Relaxed structures from a DFT study of La on Hf's site next to a vacancy of O in HfO2 (P21/c); on the O site with 3 Hf at 2.04 to 2.14 Å

They can include metastable forms, forms that only their symmetry keeps from distorting, and reference structures, such as a clean host or a free molecule. Many lattices were held, and may come from another functional. Learned potentials proposed many of the starting structures, and made any amorphous part.

A supercell with the defect (47 Hf, 1 La and 95 O atoms, charge +1), relaxed in r2SCAN:
143
Lattice="-4.2489 10.3633 -5.2169 4.2489 10.3633 5.2169 11.0918 -5.1816 -5.2374" pbc="T T T"
Hf 7.611 5.221 -8.849
O 6.15 6.488 -7.918
O 6.656 9.034 -7.75
O 6.654 3.843 -7.72
O 8.653 6.337 -7.384
O 8.463 0.87 -7.027
O 3.349 6.04 -7.021
O 8.44 11.284 -7.012
Hf 5.077 10.156 -6.756
Hf 5.036 4.969 -6.721
Hf 7.284 2.356 -6.293
Hf 2.186 7.572 -6.316
Hf 7.31 7.576 -6.335
O 8.967 3.548 -6.082
O 9.086 -1.751 -6.048
O 3.909 3.431 -6.038
O -1.192 8.613 -6.049
O 3.917 8.643 -6.043
O 9.004 8.686 -6.022
O 10.819 1.286 -5.372
O 0.722 11.504 -5.364
O 5.727 1.242 -5.328
O 0.613 6.444 -5.341
O 5.744 6.437 -5.34
O 10.835 6.445 -5.341
O 5.72 11.61 -5.34
O 10.834 11.624 -5.339
O 6.214 3.921 -5.128
O 1.127 9.056 -5.102
O 6.241 9.092 -5.131
O 8.103 6.812 -4.537
O 8.053 1.726 -4.445
O 2.95 6.907 -4.438
O 2.957 12.078 -4.422
O 8.019 12.078 -4.42
Hf 9.76 2.836 -4.167
Hf -0.457 7.98 -4.15
Hf 9.776 7.986 -4.153
Hf 9.712 13.127 -4.161
Hf 9.794 -2.356 -4.141
Hf 4.648 2.8 -4.13
Hf 4.679 7.968 -4.147
Hf 4.659 13.169 -4.137
La -0.653 12.997 -4.047
Hf 6.867 0.217 -3.704
Hf 11.952 0.277 -3.709
Hf 1.772 5.421 -3.737
Hf 6.867 5.385 -3.713
Hf 11.984 5.4 -3.707
Hf 1.835 10.545 -3.702
Hf 6.864 10.559 -3.699
Hf 11.959 10.578 -3.716
Hf 6.879 15.76 -3.715
O 8.604 -0.871 -3.45
O 3.487 4.335 -3.458
O -1.604 9.634 -3.534
O 8.58 4.3 -3.419
O 3.514 9.46 -3.412
O 8.579 9.462 -3.412
O 3.469 14.666 -3.424
O 8.606 14.676 -3.418
O 5.294 1.33 -2.733
O 10.375 1.37 -2.742
O 0.178 6.505 -2.744
O 5.303 6.498 -2.727
O 10.443 6.523 -2.726
O 5.319 11.689 -2.729
O 10.395 11.705 -2.723
O 5.31 16.878 -2.738
O 0.628 3.885 -2.601
O 0.359 11.558 -2.597
O 5.793 -1.334 -2.515
O 5.79 3.839 -2.529
O 10.903 3.869 -2.524
O 0.638 8.993 -2.503
O 5.818 9.007 -2.508
O 10.91 9.036 -2.498
O 5.802 14.205 -2.521
O 0.687 14.24 -2.424
O 7.64 6.083 -1.851
O 7.621 0.872 -1.833
O 2.494 6.057 -1.824
O 12.777 6.072 -1.813
O 7.613 11.216 -1.798
O 2.611 11.262 -1.81
O 2.503 16.41 -1.805
O 2.477 0.874 -1.7
Hf 4.232 15.338 -1.553
Hf 4.229 -0.234 -1.531
Hf 4.217 4.949 -1.534
Hf -0.914 5.007 -1.547
Hf 9.333 4.971 -1.535
Hf 4.256 10.14 -1.517
Hf 9.327 10.13 -1.524
Hf -0.853 10.176 -1.539
Hf -0.916 15.364 -1.51
Hf 1.244 2.478 -1.302
Hf 6.435 2.38 -1.088
Hf 11.508 2.392 -1.105
Hf 6.436 7.538 -1.086
Hf 1.333 7.556 -1.099
Hf 11.569 7.563 -1.098
Hf 1.351 12.729 -1.084
Hf 6.432 12.732 -1.096
Hf 1.335 17.903 -1.098
O 2.937 3.454 -0.946
O 8.169 3.464 -0.818
O 13.241 3.476 -0.819
O 8.155 8.633 -0.8
O 3.043 8.654 -0.805
O 3.054 13.835 -0.819
O 4.844 6.444 -0.118
O 10.009 6.444 -0.121
O 4.881 11.616 -0.105
O 0.117 1.304 0.025
O 5.371 3.943 0.047
O 0.296 3.937 0.077
O 10.474 3.935 0.099
O 0.236 9.13 0.099
O 5.37 9.105 0.121
O 10.487 9.094 0.104
O 0.234 14.282 0.141
O 5.369 14.3 0.073
O 0.194 19.443 0.102
O 7.181 6.873 0.796
O 12.363 6.873 0.781
O 2.037 6.953 0.805
O 2.073 12.074 0.797
O 7.159 12.1 0.842
O 2.04 17.304 0.83
Hf 3.767 13.191 1.028
Hf 3.79 7.979 1.078
Hf 8.893 7.978 1.073
Hf 5.976 5.356 1.511
Hf 6.007 10.565 1.526
O 2.549 4.465 1.846
O 2.618 9.489 1.834
O 7.721 9.504 1.792
O 2.581 14.686 1.788
O 4.434 6.53 2.499
O 4.407 11.708 2.478
O 4.932 9.037 2.726
Hf 3.358 10.117 3.685
